Relaxed structures from a DFT study of Mn on Ga's site in GaP (F-43m)

They can include metastable forms and reference structures, such as a clean host or a free molecule. Learned potentials proposed many of the starting structures, and made any amorphous part.

A periodic cell (Ga127MnP128, charge -1, net moment 5 μB), relaxed in DD-r2SCAN (10.7% exact exchange):
256
Lattice="-10.888 10.888 10.888 10.888 -10.888 10.888 10.888 10.888 -10.888" pbc="T T T"
Ga 10.913 8.164 -8.164
Ga 8.164 10.914 -8.164
P 6.807 6.808 -6.808
P 12.25 6.79 -6.789
P 9.528 9.528 -6.814
P 6.789 12.25 -6.789
Ga 8.172 8.173 -5.452
Ga 5.447 5.448 -5.448
Ga 10.891 5.436 -5.436
Ga 5.436 10.892 -5.436
P 6.808 4.086 -4.085
P 12.249 4.076 -4.076
P 4.085 6.808 -4.085
P 9.527 6.806 -4.084
P 6.805 9.528 -4.084
P 4.076 12.25 -4.076
Ga 5.443 2.726 -2.725
Ga 10.888 2.718 -2.718
Ga 16.34 2.715 -2.715
Ga 2.725 5.443 -2.725
Ga 8.168 5.447 -2.724
Ga 13.612 5.441 -2.719
Ga 5.446 8.168 -2.724
Ga 10.889 8.167 -2.725
Ga 2.717 10.888 -2.718
Ga 8.166 10.89 -2.725
Ga 5.441 13.612 -2.719
Ga 2.714 16.34 -2.715
P 1.393 1.393 -1.393
P 6.801 1.361 -1.361
P 12.25 1.359 -1.359
P 17.701 1.36 -1.359
P 4.098 4.098 -1.362
P 9.526 4.083 -1.36
P 14.972 4.082 -1.36
P 1.361 6.801 -1.361
P 6.811 6.812 -1.361
P 12.248 6.805 -1.361
P 4.082 9.526 -1.36
P 9.528 9.529 -1.363
P 6.805 12.249 -1.361
P 1.358 12.251 -1.359
P 4.082 14.973 -1.36
P 1.359 17.702 -1.359
Mn -0.001 0 0.001
Ga 5.432 0 0
Ga 10.887 0 0
Ga 16.342 0 0
Ga 2.723 2.723 -0.025
Ga 8.162 2.721 -0.001
Ga 13.613 2.721 0.002
Ga -0.001 5.433 0
Ga 10.887 5.444 0
Ga 5.451 5.451 -0.003
Ga 2.721 8.162 -0.001
Ga 8.169 8.17 0
Ga -0.001 10.888 0
Ga 5.443 10.888 0
Ga 2.721 13.614 0.002
Ga -0.001 16.343 0
P 1.393 -1.394 1.394
P 6.801 -1.361 1.362
P 12.25 -1.359 1.359
P 17.701 -1.36 1.36
P -1.394 1.394 1.394
P 4.074 1.36 1.36
P 9.525 1.359 1.359
P 14.974 1.361 1.362
P 1.359 4.074 1.36
P 6.803 4.082 1.361
P 12.249 4.083 1.361
P -1.362 6.802 1.362
P 4.082 6.803 1.361
P 9.527 6.805 1.362
P 1.358 9.525 1.359
P 6.805 9.527 1.362
P 4.082 12.249 1.361
P -1.359 12.251 1.359
P 1.361 14.974 1.362
P -1.36 17.702 1.36
Ga 5.443 -2.726 2.726
Ga 10.888 -2.718 2.718
Ga 16.34 -2.715 2.715
Ga 2.723 -0.026 2.724
Ga 8.162 -0.002 2.722
Ga 13.613 0.002 2.722
Ga -0.026 2.724 2.724
Ga 5.435 2.715 2.715
Ga 10.887 2.718 2.718
Ga 16.332 2.726 2.726
Ga -2.726 5.443 2.726
Ga 2.714 5.436 2.715
Ga 8.163 5.441 2.72
Ga 13.607 5.447 2.725
Ga -0.002 8.162 2.722
Ga 5.441 8.164 2.72
Ga 10.886 8.167 2.726
Ga -2.719 10.888 2.718
Ga 2.717 10.888 2.718
Ga 8.166 10.886 2.726
Ga 0.001 13.614 2.722
Ga 5.446 13.608 2.725
Ga -2.716 16.34 2.715
Ga 2.725 16.333 2.726
P 6.808 -4.086 4.086
P 12.249 -4.076 4.076
P 4.098 -1.362 4.099
P 9.526 -1.361 4.083
P 14.972 -1.36 4.083
P 1.359 1.36 4.075
P 6.803 1.36 4.083
P 12.249 1.361 4.083
P -1.363 4.098 4.099
P 4.079 4.08 4.08
P 9.526 4.076 4.076
P 14.967 4.086 4.086
P -4.086 6.808 4.086
P 1.36 6.803 4.083
P 6.802 6.802 4.08
P 12.248 6.806 4.085
P -1.361 9.526 4.083
P 4.076 9.526 4.076
P 9.526 9.527 4.087
P -4.077 12.25 4.076
P 1.36 12.249 4.083
P 6.805 12.248 4.085
P -1.361 14.973 4.083
P 4.085 14.967 4.086
Ga 5.447 -5.448 5.448
Ga 10.891 -5.437 5.437
Ga 2.725 -2.726 5.444
Ga 8.168 -2.724 5.447
Ga 13.612 -2.72 5.442
Ga -0.001 0 5.433
Ga 10.887 0 5.444
Ga -2.726 2.726 5.444
Ga 2.714 2.715 5.436
Ga 8.163 2.72 5.442
Ga 13.607 2.724 5.447
Ga -5.449 5.448 5.448
Ga 5.439 5.44 5.44
Ga 10.884 5.436 5.437
Ga -2.725 8.168 5.447
Ga 2.719 8.164 5.442
Ga 8.162 8.162 5.445
Ga -5.437 10.892 5.437
Ga -0.001 10.888 5.444
Ga 5.436 10.884 5.437
Ga -2.72 13.612 5.442
Ga 2.724 13.608 5.447
Ga 5.451 -0.004 5.452
Ga -0.004 5.452 5.452
P 6.807 -6.808 6.808
P 12.25 -6.79 6.79
P 4.085 -4.086 6.809
P 9.527 -4.085 6.806
P 1.361 -1.361 6.802
P 6.811 -1.362 6.812
P 12.248 -1.362 6.806
P -1.362 1.361 6.802
P 4.082 1.36 6.804
P 9.527 1.362 6.806
P -4.086 4.086 6.809
P 1.36 4.082 6.804
P 6.802 4.08 6.803
P 12.248 4.085 6.806
P -6.809 6.808 6.808
P -1.362 6.812 6.812
P 4.079 6.802 6.803
P 9.525 6.79 6.79
P -4.085 9.528 6.806
P 1.361 9.527 6.806
P 6.789 9.526 6.79
P -1.362 12.249 6.806
P 4.084 12.248 6.806
P -6.79 12.25 6.79
Ga 10.913 -8.165 8.165
Ga 8.172 -5.452 8.173
Ga 5.446 -2.724 8.169
Ga 10.889 -2.726 8.167
Ga 2.721 -0.002 8.163
Ga 8.169 0 8.17
Ga -0.002 2.721 8.163
Ga 5.441 2.72 8.164
Ga 10.886 2.726 8.167
Ga -2.725 5.447 8.169
Ga 2.719 5.441 8.164
Ga 8.162 5.445 8.163
Ga -5.453 8.173 8.173
Ga -0.001 8.17 8.17
Ga 5.444 8.162 8.163
Ga 10.862 8.165 8.165
Ga -8.165 10.914 8.165
Ga -2.726 10.89 8.167
Ga 2.725 10.886 8.167
Ga 8.164 10.862 8.165
P 9.528 -6.814 9.529
P 6.805 -4.085 9.528
P 4.082 -1.361 9.527
P 9.528 -1.363 9.529
P 1.358 1.359 9.526
P 6.805 1.362 9.528
P -1.361 4.083 9.527
P 4.076 4.076 9.527
P 9.526 4.086 9.527
P -4.085 6.806 9.528
P 1.361 6.805 9.528
P 6.789 6.79 9.526
P -6.814 9.528 9.529
P -1.363 9.529 9.529
P 4.086 9.527 9.527
P 9.494 9.495 9.495
Ga 8.164 -8.164 10.914
Ga 5.436 -5.437 10.892
Ga 2.717 -2.718 10.889
Ga 8.166 -2.726 10.89
Ga -0.001 0 10.888
Ga 5.443 0 10.888
Ga -2.719 2.718 10.889
Ga 2.717 2.718 10.888
Ga 8.166 2.726 10.887
Ga -5.437 5.436 10.892
Ga -0.001 5.444 10.888
Ga 5.436 5.436 10.885
Ga -8.165 8.164 10.914
Ga -2.726 8.167 10.89
Ga 2.725 8.167 10.887
Ga 8.164 8.164 10.863
P 6.805 -1.362 12.249
P 4.082 1.361 12.25
P 1.36 4.083 12.25
P 6.805 4.085 12.249
P -1.362 6.805 12.249
P 4.084 6.806 12.249
P 6.789 -6.79 12.251
P 4.075 -4.076 12.25
P 1.358 -1.359 12.251
P -1.36 1.359 12.251
P -4.077 4.076 12.25
P -6.79 6.79 12.251
Ga 5.441 -2.72 13.613
Ga 2.721 0.002 13.614
Ga 0.001 2.721 13.614
Ga 5.446 2.724 13.608
Ga -2.72 5.441 13.613
Ga 2.724 5.447 13.608
P 4.082 -1.36 14.973
P 1.361 1.361 14.975
P -1.361 4.082 14.973
P 4.085 4.086 14.968
Ga 2.714 -2.715 16.341
Ga -0.001 0 16.343
Ga -2.716 2.715 16.341
Ga 2.725 2.726 16.333
P 1.359 -1.36 17.702
P -1.36 1.36 17.702

A periodic cell (Ga127MnP128, net moment 4 μB), relaxed in r2SCAN:
256
Lattice="-10.9039 10.9039 10.9039 10.9039 -10.9039 10.9039 10.9039 10.9039 -10.9039" pbc="T T T"
P 12.226 9.509 -9.51
Ga 8.208 10.912 -8.178
Ga 10.908 8.144 -8.144
P 6.819 6.814 -6.814
P 12.269 6.788 -6.788
P 9.545 9.534 -6.805
P 6.825 12.268 -6.814
Ga 5.452 5.453 -5.453
Ga 5.459 10.903 -5.453
Ga 10.902 5.434 -5.434
Ga 8.179 8.175 -5.445
Ga 13.628 8.173 -5.445
P 6.809 4.086 -4.086
P 12.27 4.077 -4.076
P 4.091 6.819 -4.092
P 9.539 6.809 -4.082
P 6.816 9.541 -4.086
P 12.266 9.539 -4.084
P 4.092 12.266 -4.091
Ga 5.44 2.724 -2.724
Ga 10.903 2.718 -2.718
Ga 16.373 2.72 -2.72
Ga 8.173 5.447 -2.722
Ga 13.634 5.446 -2.721
Ga 5.451 8.179 -2.725
Ga 10.904 8.173 -2.722
Ga 2.727 10.904 -2.729
Ga 8.179 10.904 -2.723
Ga 5.451 13.629 -2.725
P 6.802 1.361 -1.361
P 12.271 1.359 -1.359
P 17.747 1.359 -1.358
P 4.077 4.089 -1.363
P 9.537 4.084 -1.36
P 15.003 4.084 -1.361
P 6.81 6.812 -1.362
P 12.268 6.81 -1.361
P 4.088 9.542 -1.363
P 9.54 9.539 -1.361
P 6.815 12.267 -1.362
P 4.086 14.99 -1.363
Mn -0.001 0 0
Ga 5.431 0 0
Ga 10.903 0 0
Ga 16.375 0 0
Ga 2.694 2.725 -0.007
Ga 8.17 2.722 0
Ga 13.637 2.722 0.001
Ga 10.903 5.447 0
Ga -0.001 5.459 0
Ga 5.444 5.45 0.001
Ga 2.724 8.181 0
Ga 8.176 8.175 0.001
Ga -0.001 10.904 0
Ga 5.451 10.904 0
Ga 2.724 13.627 0.001
Ga 0 16.349 0
Ga 5.444 16.357 0
Ga 2.695 19.082 0.008
P 6.802 -1.361 1.361
P 12.271 -1.359 1.359
P 17.747 -1.358 1.359
P -1.323 1.395 1.394
P 4.06 1.359 1.359
P 9.536 1.359 1.359
P 15.004 1.361 1.361
P 1.357 4.099 1.37
P 6.804 4.084 1.361
P 12.269 4.084 1.36
P -1.363 6.82 1.366
P 4.086 6.818 1.363
P 9.538 6.81 1.361
P 1.362 9.542 1.365
P 6.814 9.541 1.362
P 12.266 9.539 1.362
P -1.364 12.266 1.365
P 4.088 12.266 1.363
P 1.362 14.988 1.366
P -1.358 17.709 1.37
P 4.078 17.718 1.364
Ga 5.44 -2.724 2.725
Ga 10.903 -2.718 2.718
Ga 16.373 -2.72 2.72
Ga 2.695 -0.008 2.726
Ga 8.17 0 2.722
Ga 13.637 0.001 2.722
Ga 5.433 2.72 2.72
Ga 10.904 2.718 2.718
Ga 16.367 2.724 2.724
Ga 8.172 5.446 2.722
Ga 13.633 5.447 2.722
Ga -2.725 5.458 2.731
Ga 2.724 5.459 2.729
Ga -0.001 8.181 2.731
Ga 5.451 8.179 2.725
Ga 10.903 8.173 2.723
Ga -2.728 10.904 2.729
Ga 2.727 10.904 2.729
Ga 8.179 10.904 2.723
Ga 0 13.627 2.731
Ga 5.451 13.629 2.725
Ga -2.725 16.349 2.729
Ga 2.724 16.35 2.731
Ga -0.005 2.76 2.76
P 6.809 -4.086 4.087
P 12.27 -4.077 4.077
P 4.077 -1.364 4.09
P 9.537 -1.36 4.084
P 15.003 -1.361 4.084
P 1.357 1.37 4.099
P 6.804 1.361 4.084
P 12.269 1.36 4.084
P -1.367 4.116 4.116
P 4.083 4.09 4.09
P 9.537 4.077 4.077
P 14.998 4.086 4.087
P -4.092 6.819 4.092
P 1.363 6.822 4.096
P 6.812 6.812 4.085
P 12.267 6.808 4.082
P -1.366 9.543 4.094
P 4.092 9.542 4.092
P 9.541 9.539 4.084
P -4.093 12.266 4.092
P 1.364 12.265 4.094
P 6.816 12.267 4.086
P -1.365 14.986 4.096
P 4.091 14.989 4.092
Ga 10.902 -5.434 5.434
Ga 8.174 -2.722 5.447
Ga 13.634 -2.722 5.446
Ga 10.903 0 5.447
Ga 8.172 2.722 5.446
Ga 13.633 2.722 5.447
Ga 10.905 5.434 5.434
Ga 8.179 8.173 5.446
Ga 13.628 8.175 5.445
Ga 5.452 -5.453 5.453
Ga -0.001 0 5.459
Ga 5.444 0.001 5.451
Ga -2.725 2.731 5.459
Ga 2.724 2.729 5.459
Ga -5.454 5.453 5.453
Ga 0.001 5.47 5.47
Ga 5.45 5.451 5.451
Ga -2.732 8.182 5.458
Ga 2.729 8.182 5.457
Ga -0.001 10.904 5.458
Ga 5.459 10.905 5.454
Ga -2.73 13.626 5.457
Ga 2.731 13.626 5.458
P 6.819 -6.814 6.814
P 12.269 -6.788 6.788
P 4.091 -4.092 6.82
P 9.539 -4.082 6.809
P 6.811 -1.362 6.813
P 12.268 -1.361 6.81
P -1.363 1.366 6.82
P 4.086 1.363 6.818
P 9.538 1.361 6.81
P -4.092 4.092 6.82
P 1.363 4.096 6.822
P 6.812 4.085 6.812
P 12.267 4.082 6.809
P -1.367 6.827 6.827
P 4.094 6.818 6.818
P 9.538 6.788 6.788
P 14.987 6.814 6.814
P -4.1 9.543 6.821
P 1.366 9.544 6.82
P 6.826 9.541 6.814
P 12.262 9.534 6.804
P -1.367 12.264 6.82
P 4.099 12.265 6.821
Ga 10.907 -8.144 8.144
Ga 10.899 8.144 8.144
Ga 8.179 -5.445 8.175
Ga 13.628 -5.446 8.173
Ga 5.451 -2.725 8.179
Ga 10.904 -2.722 8.173
Ga 2.724 0 8.181
Ga 8.176 0.001 8.175
Ga -0.001 2.731 8.181
Ga 5.451 2.725 8.179
Ga 10.903 2.723 8.173
Ga 8.179 5.446 8.173
Ga 13.628 5.445 8.175
Ga -2.732 5.458 8.182
Ga 2.729 5.457 8.182
Ga -5.471 8.184 8.184
Ga 0 8.186 8.186
Ga 5.463 8.18 8.18
Ga -2.734 10.905 8.182
Ga 2.733 10.903 8.182
Ga 8.208 10.897 8.179
P 12.225 -9.51 9.51
P 9.545 -6.804 9.534
P 6.816 -4.086 9.541
P 12.266 -4.084 9.539
P 4.088 -1.363 9.542
P 9.54 -1.362 9.539
P 1.362 1.365 9.542
P 6.815 1.362 9.541
P 12.266 1.362 9.539
P -1.366 4.094 9.543
P 4.092 4.092 9.542
P 9.541 4.084 9.539
P -4.1 6.82 9.543
P 1.366 6.82 9.544
P 6.826 6.815 9.541
P 12.262 6.805 9.534
P -6.844 9.545 9.545
P -1.368 9.545 9.545
P 4.1 9.543 9.543
P 9.582 9.51 9.509
Ga 8.208 -8.178 10.912
Ga 5.459 -5.453 10.904
Ga 2.727 -2.729 10.904
Ga 8.179 -2.723 10.904
Ga -0.001 0 10.904
Ga 5.451 0 10.904
Ga -2.728 2.729 10.904
Ga 2.727 2.729 10.904
Ga 8.179 2.723 10.904
Ga -0.001 5.458 10.904
Ga 5.459 5.454 10.905
Ga -2.734 8.182 10.905
Ga 2.733 8.182 10.903
Ga 8.209 8.179 10.897
P 6.825 -6.814 12.268
P 4.092 -4.091 12.266
P 6.815 -1.362 12.267
P -1.363 1.365 12.266
P 4.088 1.363 12.266
P -4.093 4.091 12.266
P 1.365 4.094 12.265
P 6.816 4.086 12.267
P -1.367 6.82 12.264
P 4.099 6.821 12.265
Ga 5.451 -2.725 13.629
Ga 2.724 0 13.627
Ga 0 2.731 13.627
Ga 5.451 2.725 13.629
Ga -2.73 5.457 13.626
Ga 2.731 5.458 13.626
P 4.086 -1.363 14.99
P 1.362 1.366 14.988
P -1.365 4.096 14.986
P 4.091 4.092 14.989
Ga -0.001 0 16.349
Ga -2.725 2.729 16.349
Ga 2.724 2.731 16.35
Ga 5.444 -0.001 16.358
P -1.359 1.37 17.708
P 4.077 1.364 17.718
Ga 2.695 0.007 19.083

A periodic cell (Ga127MnP128, charge -1, net moment 5 μB), relaxed in r2SCAN:
256
Lattice="-10.9039 10.9039 10.9039 10.9039 -10.9039 10.9039 10.9039 10.9039 -10.9039" pbc="T T T"
Ga 10.929 8.18 -8.179
Ga 8.179 10.93 -8.179
P 6.818 6.818 -6.818
P 12.268 6.802 -6.801
P 9.542 9.543 -6.824
P 6.801 12.268 -6.801
Ga 5.456 5.456 -5.456
Ga 8.185 8.185 -5.46
Ga 10.908 5.446 -5.445
Ga 5.445 10.908 -5.445
P 6.818 4.092 -4.091
P 12.267 4.083 -4.082
P 4.091 6.818 -4.091
P 9.541 6.816 -4.091
P 6.815 9.542 -4.091
P 4.082 12.268 -4.082
Ga 5.451 2.73 -2.729
Ga 10.904 2.722 -2.722
Ga 16.364 2.718 -2.718
Ga 13.632 5.449 -2.723
Ga 2.729 5.451 -2.729
Ga 8.18 5.455 -2.728
Ga 5.454 8.18 -2.728
Ga 10.905 8.179 -2.729
Ga 2.722 10.904 -2.722
Ga 8.178 10.906 -2.729
Ga 5.448 13.632 -2.723
Ga 2.718 16.365 -2.718
P 1.384 1.385 -1.384
P 6.811 1.363 -1.363
P 12.268 1.361 -1.361
P 17.728 1.361 -1.361
P 4.101 4.102 -1.364
P 9.54 4.089 -1.363
P 14.995 4.088 -1.362
P 1.363 6.811 -1.363
P 6.821 6.821 -1.363
P 12.266 6.815 -1.363
P 4.088 9.54 -1.363
P 9.542 9.543 -1.364
P 1.361 12.269 -1.361
P 6.815 12.267 -1.363
P 4.087 14.995 -1.362
P 1.361 17.729 -1.361
Mn -0.001 0 0.001
Ga 5.44 0 0
Ga 10.903 0 0
Ga 16.366 0 0
Ga 2.724 2.724 -0.025
Ga 8.174 2.725 -0.001
Ga 13.633 2.725 0.002
Ga -0.001 5.441 0
Ga 5.458 5.458 -0.004
Ga 10.903 5.452 0
Ga 2.725 8.174 -0.001
Ga 8.181 8.182 0
Ga -0.001 10.904 0
Ga 5.451 10.904 0
Ga 2.725 13.634 0.002
Ga -0.001 16.367 0
P 1.384 -1.385 1.385
P 6.811 -1.363 1.364
P 12.268 -1.361 1.361
P 17.728 -1.361 1.362
P -1.385 1.385 1.385
P 4.079 1.361 1.362
P 9.538 1.361 1.361
P 14.996 1.363 1.364
P 1.361 4.079 1.362
P 6.812 4.088 1.362
P 12.267 4.089 1.363
P -1.364 6.811 1.364
P 4.087 6.813 1.362
P 9.54 6.815 1.364
P 1.36 9.539 1.361
P 6.815 9.541 1.364
P -1.362 12.269 1.361
P 4.088 12.267 1.363
P 1.363 14.997 1.363
P -1.362 17.729 1.362
Ga 5.451 -2.73 2.73
Ga 10.904 -2.722 2.723
Ga 16.364 -2.719 2.719
Ga 2.724 -0.026 2.725
Ga 8.174 -0.002 2.726
Ga 13.633 0.002 2.726
Ga -0.026 2.724 2.725
Ga 5.443 2.719 2.719
Ga 10.903 2.722 2.723
Ga 16.356 2.73 2.73
Ga 2.718 5.443 2.719
Ga 8.175 5.449 2.724
Ga -2.73 5.451 2.73
Ga 13.627 5.455 2.729
Ga -0.002 8.174 2.726
Ga 5.448 8.176 2.724
Ga 10.902 8.179 2.73
Ga -2.723 10.904 2.723
Ga 2.722 10.903 2.723
Ga 8.178 10.902 2.73
Ga 0.001 13.634 2.726
Ga 5.454 13.628 2.729
Ga -2.719 16.365 2.719
Ga 2.729 16.357 2.73
P 6.818 -4.092 4.092
P 12.267 -4.083 4.083
P 4.102 -1.364 4.103
P 9.54 -1.363 4.089
P 14.995 -1.362 4.088
P 1.361 1.361 4.08
P 6.812 1.362 4.088
P 12.267 1.363 4.089
P -1.365 4.102 4.103
P 4.085 4.086 4.086
P 9.54 4.083 4.083
P 14.989 4.092 4.092
P -4.092 6.818 4.092
P 1.361 6.813 4.088
P 6.812 6.812 4.086
P 12.265 6.816 4.092
P -1.364 9.54 4.089
P 4.082 9.54 4.083
P 9.54 9.541 4.093
P -4.083 12.268 4.083
P 1.362 12.267 4.089
P 6.815 12.266 4.092
P -1.363 14.995 4.088
P 4.091 14.989 4.092
Ga 10.908 -5.446 5.446
Ga 13.632 -2.724 5.449
Ga -0.001 0 5.441
Ga 2.718 2.719 5.444
Ga 8.175 2.724 5.449
Ga 5.447 5.448 5.448
Ga 10.899 5.446 5.446
Ga 2.723 8.176 5.449
Ga -5.446 10.908 5.446
Ga 5.445 10.9 5.446
Ga -2.724 13.632 5.449
Ga 5.456 -5.456 5.457
Ga 2.729 -2.73 5.452
Ga 8.18 -2.728 5.455
Ga 5.458 -0.004 5.459
Ga 10.903 0 5.452
Ga -2.73 2.73 5.452
Ga 13.627 2.728 5.455
Ga -5.457 5.456 5.457
Ga -0.005 5.458 5.459
Ga -2.729 8.18 5.455
Ga 8.174 8.174 5.453
Ga -0.001 10.904 5.452
Ga 2.728 13.628 5.455
P 6.818 -6.818 6.819
P 12.267 -6.802 6.802
P 4.091 -4.092 6.819
P 9.541 -4.091 6.816
P 1.363 -1.363 6.812
P 6.821 -1.364 6.822
P 12.266 -1.364 6.816
P -1.364 1.363 6.812
P 4.087 1.362 6.813
P 9.54 1.363 6.816
P -4.092 4.092 6.819
P 1.362 4.088 6.813
P 6.812 4.086 6.813
P 12.265 4.091 6.816
P -6.819 6.818 6.819
P -1.364 6.821 6.822
P 4.085 6.812 6.813
P 9.539 6.802 6.802
P -4.092 9.542 6.816
P 1.363 9.541 6.816
P 6.801 9.54 6.802
P -6.803 12.268 6.802
P -1.364 12.267 6.816
P 4.091 12.266 6.816
Ga 10.929 -8.18 8.18
Ga 8.185 -5.461 8.186
Ga 5.454 -2.728 8.181
Ga 10.905 -2.73 8.179
Ga 2.725 -0.002 8.175
Ga 8.181 -0.001 8.182
Ga -0.002 2.725 8.175
Ga 5.449 2.724 8.176
Ga 10.902 2.73 8.179
Ga 2.723 5.449 8.176
Ga -2.729 5.455 8.181
Ga 8.174 5.453 8.175
Ga -5.461 8.185 8.186
Ga -0.001 8.182 8.182
Ga 5.452 8.174 8.175
Ga 10.877 8.18 8.18
Ga -8.18 10.93 8.18
Ga -2.73 10.906 8.179
Ga 2.729 10.902 8.179
Ga 8.179 10.878 8.18
P 9.542 -6.825 9.543
P 6.815 -4.091 9.542
P 4.088 -1.363 9.541
P 9.542 -1.365 9.543
P 1.36 1.361 9.539
P 6.815 1.363 9.541
P -1.363 4.089 9.541
P 4.082 4.083 9.541
P 9.54 4.093 9.541
P -4.092 6.816 9.542
P 1.363 6.815 9.541
P 6.801 6.802 9.54
P -6.825 9.543 9.543
P -1.365 9.543 9.543
P 4.092 9.541 9.541
P 9.519 9.519 9.52
Ga 8.179 -8.18 10.93
Ga 5.445 -5.446 10.909
Ga 2.722 -2.722 10.905
Ga 8.178 -2.73 10.906
Ga -0.001 0 10.904
Ga 5.451 0 10.904
Ga -2.723 2.722 10.905
Ga 2.722 2.722 10.904
Ga 8.178 2.73 10.903
Ga -5.446 5.446 10.908
Ga 5.445 5.446 10.9
Ga -0.001 5.452 10.904
Ga -8.18 8.18 10.93
Ga -2.73 8.179 10.906
Ga 2.729 8.179 10.903
Ga 8.179 8.18 10.879
P 6.801 -6.802 12.269
P 4.082 -4.083 12.268
P 1.36 -1.361 12.269
P 6.815 -1.364 12.267
P -1.362 1.361 12.269
P 4.088 1.363 12.268
P -4.083 4.083 12.268
P 1.362 4.089 12.268
P 6.815 4.091 12.266
P -6.802 6.802 12.268
P -1.364 6.815 12.267
P 4.091 6.816 12.266
Ga 5.448 -2.724 13.633
Ga 2.725 0.002 13.634
Ga 0.001 2.725 13.634
Ga 5.454 2.728 13.628
Ga -2.724 5.449 13.633
Ga 2.728 5.455 13.628
P 4.087 -1.362 14.996
P 1.363 1.363 14.997
P -1.363 4.088 14.995
P 4.091 4.092 14.99
Ga 2.718 -2.719 16.365
Ga -0.001 0 16.367
Ga -2.719 2.719 16.365
Ga 2.729 2.73 16.357
P 1.361 -1.361 17.729
P -1.362 1.361 17.729
